Relaxed structures from a DFT study of Re on Mo's site beside an adatom of H in free-standing monolayer 2H-MoS2

They can include metastable forms and reference structures, such as a clean host or a free molecule. Learned potentials proposed many of the starting structures, and made any amorphous part.

A slab (HMo35ReS72, charge +2), relaxed in r2SCAN+rVV10:
109
Lattice="19.0338 0 0 -9.5169 16.4837 0 0 0 19" pbc="T T F"
S 0.012 1.815 7.338
S 3.183 1.836 7.323
S 6.348 1.835 7.315
S 9.516 1.834 7.314
S 12.685 1.835 7.323
S 15.849 1.836 7.324
S -1.584 4.566 7.323
S 1.591 4.573 7.32
S 4.764 4.579 7.315
S 7.932 4.579 7.314
S 11.101 4.579 7.314
S 14.27 4.58 7.317
S -3.173 7.321 7.316
S 0.002 7.32 7.316
S 3.176 7.322 7.316
S 6.348 7.323 7.315
S 9.517 7.323 7.315
S 12.687 7.325 7.314
S -4.763 10.074 7.316
S -1.587 10.072 7.315
S 1.59 10.072 7.316
S 4.762 10.069 7.32
S 7.933 10.067 7.325
S 11.102 10.068 7.319
S -6.354 12.827 7.325
S -3.176 12.824 7.316
S 0.001 12.823 7.316
S 3.179 12.824 7.325
S 6.35 12.812 7.33
S 9.515 12.806 7.326
S -7.937 15.584 7.339
S -4.76 15.573 7.32
S -1.588 15.572 7.316
S 1.585 15.572 7.319
S 4.755 15.575 7.329
S 7.948 15.576 7.394
Re 0.045 0.025 8.899
Mo 3.18 0.007 8.886
Mo 6.344 0.006 8.874
Mo 9.514 0.005 8.873
Mo 12.681 0.003 8.884
Mo 15.819 0.032 8.901
Mo 1.596 2.749 8.885
Mo 7.933 2.75 8.873
Mo 17.451 2.735 8.884
Mo 4.768 2.752 8.877
Mo 11.098 2.751 8.875
Mo 14.268 2.758 8.883
Mo 0.004 5.488 8.876
Mo 3.178 5.49 8.875
Mo 6.348 5.494 8.873
Mo 9.517 5.494 8.872
Mo 12.685 5.496 8.873
Mo 15.859 5.489 8.875
Mo -1.586 8.238 8.871
Mo 1.588 8.238 8.872
Mo 4.762 8.236 8.874
Mo 7.932 8.234 8.877
Mo 11.103 8.237 8.874
Mo 14.273 8.24 8.872
Mo -3.175 10.99 8.871
Mo 0.001 10.989 8.871
Mo 3.176 10.986 8.876
Mo 6.345 10.979 8.885
Mo 9.523 10.977 8.885
Mo 12.684 10.989 8.876
Mo -4.761 13.741 8.877
Mo -1.588 13.739 8.872
Mo 1.586 13.74 8.875
Mo 4.765 13.74 8.886
Mo 7.938 13.682 8.903
Mo 11.095 13.743 8.886
S 7.949 15.578 10.335
S 0.017 1.837 10.44
S 3.192 1.842 10.443
S 6.353 1.835 10.434
S 9.514 1.835 10.432
S 12.676 1.841 10.438
S -1.585 4.577 10.433
S 1.593 4.585 10.436
S 4.766 4.582 10.434
S 7.933 4.579 10.431
S 11.099 4.582 10.432
S 14.267 4.591 10.436
S -3.173 7.325 10.428
S 0 7.324 10.429
S 3.174 7.323 10.43
S 6.346 7.32 10.433
S 9.519 7.32 10.433
S 12.689 7.325 10.431
S -4.759 10.072 10.429
S -1.587 10.072 10.426
S 1.585 10.071 10.429
S 4.754 10.061 10.436
S 7.933 10.056 10.44
S 11.111 10.059 10.437
S -6.344 12.822 10.434
S -3.172 12.821 10.429
S -0.002 12.82 10.429
S 3.169 12.818 10.434
S -7.916 15.578 10.441
S -4.748 15.57 10.437
S -1.587 15.57 10.43
S 1.574 15.569 10.434
S 4.731 15.569 10.45
S 15.843 1.86 10.452
S 6.332 12.795 10.451
S 9.534 12.79 10.454
H 8.077 15.654 11.686

A slab (HMo35ReS72, charge +2), relaxed in r2SCAN+rVV10:
109
Lattice="19.0338 0 0 -9.5169 16.4837 0 0 0 19" pbc="T T F"
S 6.346 1.833 7.746
S 4.76 4.579 7.749
S 7.933 4.579 7.747
S 6.347 7.324 7.745
S 9.518 7.324 7.747
S 4.765 10.071 7.75
S 7.933 10.069 7.748
S 11.102 10.069 7.748
S -6.352 12.823 7.75
S -3.173 12.82 7.748
S -1.582 15.571 7.75
S -0.016 1.822 7.811
S 3.171 1.836 7.757
S 9.521 1.833 7.753
S 12.701 1.84 7.783
S 15.857 1.833 7.84
S -1.583 4.547 7.801
S 1.584 4.569 7.769
S 11.106 4.579 7.76
S 14.275 4.568 7.785
S -3.172 7.309 7.767
S 0.002 7.311 7.763
S 3.176 7.319 7.752
S 12.689 7.32 7.757
S -4.76 10.068 7.751
S -1.585 10.065 7.752
S 1.591 10.068 7.75
S 0.007 12.822 7.751
S 3.182 12.822 7.756
S 6.354 12.823 7.763
S 9.514 12.816 7.755
S -7.958 15.581 7.776
S -4.767 15.571 7.75
S 1.604 15.576 7.765
S 4.784 15.576 7.788
S 7.942 15.58 7.796
Mo 3.168 0.003 9.314
Mo 6.342 0.003 9.304
Mo 9.519 0.003 9.311
Mo 12.7 0.004 9.335
Mo 1.598 2.743 9.333
Mo 4.765 2.749 9.308
Mo 7.93 2.749 9.305
Mo 11.094 2.752 9.321
Mo 0.009 5.489 9.337
Mo 3.179 5.49 9.315
Mo 6.348 5.494 9.304
Mo 9.515 5.496 9.309
Mo 12.684 5.498 9.327
Mo 15.858 5.487 9.34
Mo -1.584 8.236 9.316
Mo 1.593 8.237 9.31
Mo 4.764 8.238 9.305
Mo 7.932 8.239 9.305
Mo 11.101 8.24 9.308
Mo 14.272 8.239 9.314
Mo -3.173 10.987 9.305
Mo 0.003 10.986 9.306
Mo 3.178 10.985 9.307
Mo 6.353 10.984 9.31
Mo 9.518 10.982 9.308
Mo 12.685 10.988 9.305
Mo -4.763 13.738 9.304
Mo -1.585 13.737 9.304
Mo 1.593 13.736 9.312
Mo 4.767 13.728 9.324
Mo 7.941 13.73 9.329
Mo 11.097 13.734 9.313
Re 9.514 16.478 9.339
Mo 17.447 2.738 9.385
Mo 14.257 2.766 9.369
Mo 6.366 16.466 9.372
S 0.054 1.791 10.892
S 3.197 1.83 10.878
S 6.349 1.831 10.864
S 9.504 1.832 10.87
S 12.646 1.835 10.897
S -1.576 4.625 10.909
S 1.606 4.58 10.887
S 4.77 4.579 10.867
S 7.929 4.579 10.864
S 11.088 4.586 10.877
S 14.257 4.607 10.906
S -3.175 7.337 10.878
S 0.01 7.338 10.876
S 3.182 7.326 10.867
S 6.348 7.324 10.863
S 9.514 7.326 10.865
S 12.681 7.336 10.874
S -4.761 10.077 10.864
S -1.585 10.076 10.864
S 1.591 10.072 10.863
S 4.763 10.067 10.864
S 7.934 10.063 10.866
S 11.104 10.069 10.865
S -6.344 12.819 10.864
S -3.173 12.821 10.86
S 0 12.819 10.862
S 3.171 12.809 10.87
S 6.351 12.804 10.878
S 9.526 12.801 10.876
S 4.75 15.533 10.897
S 7.971 15.546 10.897
S -7.934 15.565 10.867
S -4.758 15.567 10.863
S -1.588 15.568 10.862
S 1.582 15.564 10.874
S 15.699 1.748 11.035
H 16.913 2.473 11.255

A slab (HMo35ReS72, charge +2), relaxed in r2SCAN+rVV10:
109
Lattice="19.0338 0 0 -9.5169 16.4837 0 0 0 19" pbc="T T F"
S 0.006 1.798 7.812
S 3.18 1.832 7.777
S 6.348 1.834 7.767
S 9.518 1.834 7.767
S 12.689 1.831 7.778
S 15.857 1.814 7.799
S -1.585 4.557 7.782
S 1.589 4.57 7.772
S 4.764 4.579 7.766
S 7.933 4.58 7.765
S 11.102 4.578 7.767
S 14.274 4.574 7.773
S -3.174 7.318 7.77
S 0.001 7.318 7.769
S 3.177 7.324 7.768
S 6.35 7.327 7.769
S 9.516 7.326 7.77
S 12.686 7.325 7.768
S -4.767 10.076 7.772
S -1.588 10.072 7.767
S 1.591 10.074 7.77
S 4.769 10.077 7.78
S 7.933 10.076 7.788
S 11.095 10.076 7.781
S -6.36 12.832 7.787
S -3.178 12.825 7.771
S 0.002 12.824 7.769
S 3.182 12.827 7.783
S 6.368 12.832 7.816
S 9.499 12.826 7.817
S -7.954 15.585 7.815
S -4.766 15.574 7.778
S -1.588 15.572 7.769
S 1.591 15.573 7.776
S 4.77 15.574 7.801
S 7.951 15.58 7.867
Mo 3.175 0.009 9.348
Mo 6.344 0.006 9.328
Mo 9.515 0.005 9.327
Mo 12.686 0.005 9.345
Mo 1.6 2.748 9.34
Mo 7.933 2.75 9.324
Mo 11.1 2.75 9.328
Mo 4.767 2.751 9.329
Mo 14.267 2.752 9.341
Mo 0.003 5.487 9.329
Mo 3.178 5.491 9.325
Mo 6.349 5.494 9.324
Mo 9.517 5.494 9.325
Mo 12.686 5.494 9.326
Mo 15.86 5.486 9.33
Mo -1.587 8.237 9.323
Mo 1.588 8.238 9.324
Mo 4.763 8.237 9.328
Mo 7.932 8.237 9.334
Mo 11.102 8.237 9.33
Mo 14.272 8.239 9.325
Mo -3.176 10.99 9.325
Mo 0 10.989 9.323
Mo 3.175 10.989 9.333
Mo 12.683 10.992 9.336
Mo -4.761 13.743 9.334
Mo -1.588 13.74 9.325
Mo 1.585 13.74 9.331
Re 0.025 0.008 9.388
Mo 15.843 0.004 9.384
Mo 17.451 2.733 9.351
Mo 6.349 10.983 9.352
Mo 9.517 10.978 9.355
Mo -7.934 13.748 9.36
Mo 4.76 13.743 9.354
Mo 7.936 13.738 9.399
S 0.028 1.848 10.906
S 3.194 1.846 10.899
S 6.353 1.837 10.885
S 9.513 1.835 10.884
S 12.675 1.842 10.896
S 15.839 1.861 10.916
S -1.584 4.58 10.892
S 1.595 4.586 10.888
S 4.766 4.583 10.884
S 7.933 4.579 10.882
S 11.1 4.581 10.884
S 14.268 4.588 10.89
S -3.173 7.324 10.881
S 0.001 7.324 10.881
S 3.174 7.322 10.882
S 6.345 7.318 10.887
S 9.519 7.317 10.888
S 12.69 7.323 10.884
S -4.757 10.071 10.884
S -1.587 10.072 10.879
S 1.583 10.069 10.882
S 4.751 10.059 10.893
S 7.931 10.052 10.907
S 11.113 10.055 10.897
S -6.333 12.821 10.899
S -3.17 12.821 10.884
S -0.004 12.82 10.882
S 3.16 12.817 10.894
S 6.309 12.794 10.919
S 9.565 12.78 10.933
S -7.913 15.583 10.916
S -4.747 15.573 10.893
S -1.587 15.571 10.883
S 1.574 15.571 10.89
S 4.729 15.569 10.92
S 7.955 15.753 11.027
H 8.108 14.321 11.235

A slab (HMo35ReS72), relaxed in r2SCAN+rVV10:
109
Lattice="19.0338 0 0 -9.5169 16.4837 0 0 0 19" pbc="T T F"
S 3.185 1.838 7.338
S -0.013 1.869 7.321
S -7.904 15.537 7.322
S 6.357 1.832 7.365
S 9.529 1.832 7.388
S 12.702 1.829 7.41
S 15.855 1.794 7.437
S -1.597 4.574 7.385
S 1.586 4.593 7.355
S 4.766 4.588 7.365
S 7.94 4.583 7.383
S 11.11 4.578 7.399
S 14.277 4.564 7.41
S -3.178 7.321 7.396
S -0.004 7.33 7.38
S 3.175 7.333 7.378
S 6.352 7.335 7.388
S 9.52 7.331 7.399
S 12.688 7.325 7.402
S -4.764 10.07 7.396
S -1.588 10.071 7.387
S 1.589 10.077 7.388
S 4.765 10.083 7.398
S 7.935 10.084 7.41
S 11.092 10.081 7.41
S -6.353 12.813 7.385
S -3.171 12.814 7.38
S 0.006 12.82 7.388
S 3.184 12.827 7.406
S 6.366 12.846 7.449
S 9.482 12.833 7.437
S -4.745 15.559 7.355
S -1.578 15.566 7.378
S 1.598 15.568 7.398
S 4.792 15.573 7.449
S 7.927 15.565 7.466
Re 0.068 0.039 8.774
Mo 6.342 0 8.922
Mo 9.515 -0.001 8.943
Mo -1.576 2.741 8.939
Mo 1.586 2.748 8.889
Mo 4.762 2.749 8.909
Mo 7.933 2.747 8.933
Mo 0.003 5.492 8.928
Mo 3.172 5.491 8.922
Mo 6.346 5.495 8.933
Mo 9.519 5.495 8.949
Mo -1.586 8.24 8.943
Mo 1.586 8.239 8.936
Mo 4.758 8.24 8.943
Mo -3.173 10.989 8.943
Mo -0.001 10.987 8.942
Mo -7.931 13.746 8.94
Mo -4.759 13.739 8.928
Mo -1.588 13.736 8.936
Mo -6.343 16.482 8.889
Mo 12.684 0.001 8.968
Mo 11.105 2.746 8.956
Mo 14.278 2.74 8.978
Mo -3.168 5.491 8.953
Mo 12.691 5.493 8.959
Mo -4.758 8.241 8.955
Mo 7.932 8.243 8.956
Mo 11.103 8.243 8.959
Mo -6.345 10.993 8.954
Mo 3.17 10.988 8.953
Mo 6.344 10.983 8.968
Mo 9.513 10.994 8.978
Mo 1.585 13.734 8.953
Mo 4.75 13.731 8.987
Mo 7.921 13.761 9.054
Mo 6.362 16.461 9.054
S 0.011 1.754 10.422
S 3.168 1.828 10.447
S -7.992 15.615 10.422
S 6.335 1.831 10.477
S 9.508 1.83 10.499
S 12.681 1.833 10.526
S 15.881 1.858 10.542
S -1.568 4.572 10.494
S 1.587 4.557 10.471
S 4.754 4.57 10.477
S 7.925 4.574 10.494
S 11.1 4.579 10.51
S 14.28 4.584 10.518
S -3.166 7.326 10.507
S 0.004 7.318 10.491
S 3.169 7.313 10.489
S 6.34 7.317 10.499
S 9.516 7.322 10.51
S 12.692 7.326 10.513
S -4.755 10.078 10.507
S -1.586 10.072 10.499
S 1.58 10.065 10.499
S 4.748 10.058 10.51
S 7.929 10.064 10.526
S 11.111 10.074 10.518
S -6.341 12.839 10.494
S -3.177 12.827 10.491
S -0.01 12.818 10.499
S 3.152 12.808 10.523
S 6.32 12.784 10.544
S 9.55 12.822 10.542
S -4.776 15.578 10.471
S -1.598 15.57 10.489
S 1.568 15.565 10.51
S 4.716 15.563 10.544
S 7.77 15.474 10.838
H 6.815 14.922 11.679

A slab (HMo35ReS72, net moment 2 μB), relaxed in r2SCAN+rVV10:
109
Lattice="19.0338 0 0 -9.5169 16.4837 0 0 0 19" pbc="T T F"
S 3.174 1.821 7.421
S 6.345 1.826 7.414
S 9.515 1.828 7.414
S 12.68 1.828 7.423
S 15.843 1.838 7.435
S -1.59 4.577 7.411
S 1.581 4.563 7.411
S 4.756 4.571 7.407
S 7.929 4.575 7.404
S 11.101 4.576 7.407
S 14.271 4.584 7.413
S -3.17 7.326 7.407
S 0 7.322 7.409
S 3.169 7.32 7.402
S 6.342 7.322 7.396
S 9.518 7.323 7.396
S 12.692 7.326 7.402
S -4.752 10.074 7.406
S -1.583 10.074 7.409
S 1.587 10.074 7.406
S 4.754 10.072 7.397
S 7.933 10.073 7.392
S 11.115 10.069 7.395
S -6.336 12.823 7.418
S -3.167 12.821 7.415
S 0.003 12.822 7.415
S 3.176 12.829 7.419
S 6.333 12.822 7.384
S 9.548 12.812 7.382
S -7.912 15.564 7.429
S -4.755 15.566 7.425
S -1.584 15.566 7.418
S 1.588 15.569 7.422
S 4.76 15.579 7.432
S -0.018 1.79 7.466
S 7.96 15.619 7.515
Mo 7.93 8.24 8.948
Mo 6.343 10.988 8.947
Mo 9.528 10.983 8.946
Mo 7.942 13.686 8.907
Mo 9.515 -0.001 8.974
Mo 15.805 0.043 9.021
Mo 1.595 2.743 8.975
Mo 4.761 2.744 8.97
Mo 7.928 2.748 8.966
Mo 11.095 2.75 8.97
Mo 14.254 2.762 8.979
Mo 17.406 2.775 8.986
Mo -3.169 5.502 8.968
Mo -0.003 5.49 8.967
Mo 3.171 5.49 8.961
Mo 6.344 5.495 8.957
Mo 9.514 5.496 8.957
Mo 12.684 5.501 8.962
Mo -4.757 8.243 8.961
Mo -1.585 8.242 8.963
Mo 1.588 8.241 8.96
Mo 4.759 8.239 8.953
Mo 11.103 8.242 8.953
Mo -6.339 10.984 8.962
Mo -3.169 10.987 8.966
Mo 0.003 10.987 8.966
Mo 3.174 10.986 8.961
Mo -7.919 13.735 8.98
Mo -4.75 13.731 8.976
Mo -1.583 13.734 8.973
Mo 1.586 13.735 8.974
Mo 4.764 13.744 8.978
Re -9.414 16.454 9.024
Mo -6.335 16.475 8.99
Mo -3.167 16.482 8.975
Mo 3.168 16.48 8.986
S 0.006 1.829 10.513
S 3.183 1.837 10.536
S 6.348 1.834 10.526
S 9.511 1.835 10.526
S 12.67 1.839 10.535
S -1.589 4.598 10.537
S 1.588 4.579 10.523
S 4.761 4.583 10.517
S 7.929 4.584 10.515
S 11.096 4.587 10.518
S 14.264 4.601 10.524
S -3.173 7.333 10.52
S 0.003 7.327 10.517
S 3.176 7.325 10.512
S 6.347 7.329 10.508
S 9.513 7.33 10.508
S 12.685 7.332 10.515
S -4.756 10.069 10.519
S -1.582 10.07 10.521
S 1.591 10.069 10.518
S 4.765 10.071 10.509
S 7.933 10.072 10.498
S 11.103 10.069 10.511
S -6.336 12.805 10.527
S -3.165 12.813 10.529
S 0.003 12.814 10.527
S 3.176 12.813 10.523
S 6.365 12.821 10.506
S 9.509 12.808 10.507
S -4.742 15.561 10.536
S -1.583 15.565 10.53
S 1.578 15.564 10.534
S 15.825 1.877 10.551
S -7.886 15.539 10.571
S 4.734 15.557 10.56
S 7.961 15.719 10.661
H 17.498 0.239 11.618

A slab (HMo35ReS72, charge +1, net moment 1 μB), relaxed in r2SCAN+rVV10:
109
Lattice="19.0338 0 0 -9.5169 16.4837 0 0 0 19" pbc="T T F"
S 0.003 1.839 7.339
S 3.186 1.838 7.341
S 1.589 4.585 7.35
S -7.921 15.565 7.339
S -4.751 15.566 7.349
S 6.356 1.834 7.351
S 9.525 1.834 7.364
S 12.696 1.832 7.382
S 15.854 1.808 7.405
S -1.591 4.564 7.374
S 4.767 4.586 7.351
S 7.939 4.583 7.361
S 11.108 4.579 7.372
S 14.275 4.57 7.381
S -3.176 7.319 7.372
S -0.003 7.323 7.362
S 3.176 7.329 7.358
S 6.352 7.331 7.364
S 9.52 7.329 7.372
S 12.688 7.325 7.375
S -4.765 10.072 7.372
S -1.589 10.071 7.366
S 1.589 10.074 7.365
S 4.765 10.078 7.372
S 7.935 10.077 7.382
S 11.097 10.076 7.381
S -6.36 12.822 7.374
S -3.176 12.819 7.362
S 0.003 12.821 7.365
S 3.181 12.825 7.377
S 6.36 12.833 7.407
S 9.493 12.825 7.404
S -1.581 15.568 7.358
S 1.594 15.57 7.372
S 4.778 15.574 7.407
S 7.942 15.573 7.461
Re 0.063 0.036 8.849
Mo 3.18 0.005 8.899
Mo 6.345 0.004 8.909
Mo 9.516 0.002 8.92
Mo 12.684 0.004 8.941
Mo 1.595 2.749 8.899
Mo 7.934 2.749 8.915
Mo 11.103 2.749 8.93
Mo 14.275 2.747 8.948
Mo 17.453 2.73 8.934
Mo 4.767 2.751 8.903
Mo 0.004 5.488 8.917
Mo 3.177 5.492 8.909
Mo 6.349 5.495 8.915
Mo 9.519 5.495 8.925
Mo 12.689 5.494 8.933
Mo 15.863 5.488 8.931
Mo -4.759 8.24 8.929
Mo -1.586 8.238 8.922
Mo 1.587 8.238 8.917
Mo 4.76 8.239 8.92
Mo 7.933 8.24 8.93
Mo 11.103 8.241 8.932
Mo -3.175 10.989 8.922
Mo -0.001 10.988 8.92
Mo 3.172 10.987 8.927
Mo 6.346 10.981 8.94
Mo 9.517 10.988 8.948
Mo 12.685 10.992 8.931
Mo -4.762 13.742 8.916
Mo -1.588 13.738 8.917
Mo 1.585 13.736 8.927
Mo 11.092 13.748 8.934
Mo 4.755 13.734 8.951
Mo 7.927 13.731 9
Mo 6.338 16.481 9
S 0.02 1.798 10.445
S -7.949 15.601 10.445
S 3.183 1.837 10.456
S 6.345 1.834 10.466
S 9.511 1.832 10.478
S 12.678 1.837 10.498
S 15.863 1.854 10.517
S -1.574 4.572 10.481
S 1.594 4.571 10.466
S 4.762 4.577 10.466
S 7.929 4.577 10.475
S 11.1 4.58 10.486
S 14.275 4.586 10.494
S -3.169 7.324 10.484
S 0.003 7.32 10.474
S 3.172 7.318 10.471
S 6.343 7.319 10.478
S 9.517 7.321 10.486
S 12.69 7.326 10.488
S -4.757 10.076 10.484
S -1.587 10.072 10.476
S 1.582 10.067 10.476
S 4.751 10.06 10.484
S 7.931 10.06 10.498
S 11.11 10.068 10.494
S -6.344 12.832 10.481
S -3.176 12.825 10.473
S -0.007 12.819 10.476
S 3.158 12.812 10.491
S 6.324 12.789 10.511
S 9.538 12.809 10.518
S -4.761 15.577 10.466
S -1.592 15.57 10.471
S 1.571 15.567 10.484
S 4.721 15.564 10.511
S 7.821 15.504 10.692
H 6.969 15.01 11.661

A slab (HMo35ReS72, charge +1, net moment 1 μB), relaxed in r2SCAN+rVV10:
109
Lattice="19.0338 0 0 -9.5169 16.4837 0 0 0 19" pbc="T T F"
S 0 1.803 7.436
S 3.174 1.829 7.406
S 6.345 1.829 7.4
S 9.52 1.829 7.401
S 12.693 1.828 7.41
S 15.861 1.821 7.425
S -1.585 4.568 7.403
S 1.586 4.571 7.399
S 4.76 4.573 7.393
S 7.933 4.573 7.39
S 11.106 4.572 7.393
S 14.276 4.574 7.399
S -3.171 7.321 7.394
S 0 7.322 7.394
S 3.171 7.321 7.389
S 6.344 7.319 7.382
S 9.52 7.318 7.381
S 12.693 7.321 7.387
S -4.758 10.075 7.392
S -1.587 10.075 7.396
S 1.586 10.075 7.393
S 4.754 10.068 7.383
S 7.932 10.065 7.376
S 11.112 10.064 7.379
S -6.35 12.831 7.402
S -3.176 12.827 7.402
S 0.001 12.826 7.402
S 3.177 12.829 7.404
S 6.332 12.812 7.37
S 9.541 12.805 7.365
S -7.962 15.589 7.443
S -4.772 15.574 7.412
S -1.588 15.571 7.406
S 1.594 15.573 7.411
S 4.778 15.581 7.432
S 7.951 15.589 7.473
Mo 3.175 5.492 8.949
Mo 6.347 5.493 8.945
Mo 9.518 5.492 8.945
Mo 12.689 5.495 8.95
Mo -1.586 8.24 8.949
Mo 1.588 8.24 8.947
Mo 4.76 8.238 8.94
Mo 7.932 8.235 8.935
Mo 11.105 8.237 8.939
Mo 14.274 8.24 8.947
Mo 3.176 10.987 8.948
Mo 6.345 10.982 8.934
Mo 9.523 10.976 8.931
Mo 12.685 10.988 8.947
Mo 7.937 13.684 8.893
Re 0 0.022 9.016
Mo 3.165 0.008 8.976
Mo 6.34 0.003 8.962
Mo 9.517 0.002 8.962
Mo 12.695 0.004 8.975
Mo 15.866 0.016 9.016
Mo -1.584 2.749 8.973
Mo 1.595 2.75 8.966
Mo 4.762 2.749 8.958
Mo 7.932 2.747 8.954
Mo 11.103 2.748 8.959
Mo 14.27 2.755 8.968
Mo -3.172 5.492 8.955
Mo 0.001 5.492 8.955
Mo -3.175 10.99 8.952
Mo 0 10.989 8.952
Mo -4.764 13.739 8.962
Mo -1.588 13.738 8.959
Mo 1.588 13.737 8.961
Mo 4.768 13.739 8.965
Mo 11.093 13.736 8.963
S 0.017 1.849 10.526
S 3.184 1.843 10.528
S 6.349 1.836 10.515
S 9.515 1.835 10.515
S 12.682 1.84 10.525
S 15.848 1.867 10.539
S -1.584 4.589 10.519
S 1.592 4.589 10.513
S 4.765 4.585 10.507
S 7.933 4.583 10.504
S 11.1 4.585 10.508
S 14.27 4.593 10.515
S -3.174 7.329 10.506
S 0.002 7.329 10.506
S 3.177 7.327 10.501
S 6.349 7.326 10.497
S 9.516 7.326 10.496
S 12.686 7.328 10.502
S -4.763 10.071 10.504
S -1.587 10.072 10.507
S 1.59 10.071 10.504
S 4.765 10.068 10.498
S 7.933 10.065 10.487
S 11.1 10.064 10.497
S -6.351 12.814 10.512
S -3.174 12.818 10.514
S 0 12.818 10.513
S 3.176 12.813 10.512
S 6.362 12.812 10.495
S 9.503 12.799 10.494
S -7.935 15.564 10.528
S -4.759 15.568 10.522
S -1.588 15.569 10.516
S 1.583 15.567 10.521
S 4.749 15.557 10.539
S 7.957 15.691 10.669
H 17.524 0.21 11.635

A slab (HMo35ReS72, charge +1, net moment 1 μB), relaxed in r2SCAN+rVV10:
109
Lattice="19.0338 0 0 -9.5169 16.4837 0 0 0 19" pbc="T T F"
S 6.348 1.832 7.345
S 9.51 1.834 7.346
S -1.59 4.576 7.349
S 4.76 4.577 7.347
S 7.928 4.582 7.345
S 11.095 4.584 7.346
S 14.263 4.589 7.35
S -3.173 7.324 7.346
S 0.003 7.317 7.349
S 3.175 7.32 7.348
S 6.346 7.328 7.346
S 9.513 7.33 7.346
S 12.685 7.331 7.345
S -4.756 10.071 7.345
S -1.582 10.068 7.345
S 1.592 10.07 7.347
S 11.104 10.073 7.348
S -3.165 12.815 7.344
S 0.004 12.817 7.346
S -7.877 15.557 7.333
S -4.736 15.563 7.347
S -1.582 15.565 7.344
S 1.575 15.567 7.348
S 4.727 15.573 7.34
S -0.008 1.801 7.386
S 3.184 1.827 7.354
S 12.669 1.834 7.354
S 15.831 1.859 7.353
S 1.586 4.561 7.352
S 4.764 10.075 7.351
S 7.933 10.078 7.356
S -6.336 12.816 7.353
S 3.179 12.823 7.356
S 6.354 12.83 7.358
S 9.522 12.818 7.354
S 7.959 15.627 7.453
Mo 6.356 0 8.904
Mo 9.51 0.001 8.904
Mo 15.741 0.053 8.926
Mo 1.596 2.737 8.913
Mo 4.767 2.746 8.906
Mo 7.928 2.751 8.902
Mo 11.088 2.754 8.905
Mo 14.248 2.765 8.912
Mo 17.407 2.762 8.915
Mo -3.175 5.498 8.906
Mo 0 5.485 8.906
Mo 3.173 5.487 8.905
Mo 6.344 5.497 8.903
Mo 9.512 5.499 8.902
Mo 12.678 5.503 8.903
Mo -4.759 8.242 8.902
Mo -1.585 8.237 8.902
Mo 1.589 8.237 8.903
Mo 4.761 8.24 8.904
Mo 7.93 8.242 8.906
Mo 11.1 8.244 8.903
Mo -6.34 10.984 8.905
Mo -3.168 10.985 8.901
Mo 0.004 10.985 8.902
Mo 3.176 10.986 8.906
Mo 6.346 10.993 8.913
Mo 9.527 10.988 8.912
Mo -7.914 13.741 8.912
Mo -4.744 13.732 8.905
Mo -1.582 13.733 8.902
Mo 1.583 13.737 8.906
Mo 4.762 13.748 8.914
Mo 7.945 13.699 8.923
Re -9.352 16.457 8.924
Mo -6.313 16.47 8.913
Mo 3.148 16.479 8.913
S 7.963 15.634 10.317
S 0 1.816 10.449
S 3.192 1.831 10.467
S 6.352 1.832 10.462
S 9.508 1.834 10.461
S 12.661 1.839 10.465
S 15.821 1.878 10.48
S -1.59 4.586 10.468
S 1.589 4.571 10.463
S 4.762 4.579 10.461
S 7.928 4.582 10.459
S 11.093 4.586 10.46
S 14.259 4.599 10.463
S -3.173 7.328 10.46
S 0.002 7.322 10.458
S 3.174 7.321 10.459
S 6.345 7.325 10.462
S 9.515 7.327 10.461
S 12.686 7.331 10.46
S -4.753 10.069 10.459
S -1.582 10.068 10.457
S 1.588 10.069 10.46
S 4.758 10.069 10.463
S 7.934 10.068 10.465
S 11.111 10.067 10.465
S -6.328 12.811 10.461
S -3.162 12.813 10.46
S 0.001 12.815 10.46
S 3.171 12.818 10.461
S 6.343 12.818 10.474
S 9.535 12.807 10.476
S -7.858 15.548 10.5
S -4.726 15.56 10.466
S -1.582 15.564 10.461
S 1.565 15.565 10.466
S 4.707 15.565 10.494
H 8.101 15.644 11.667
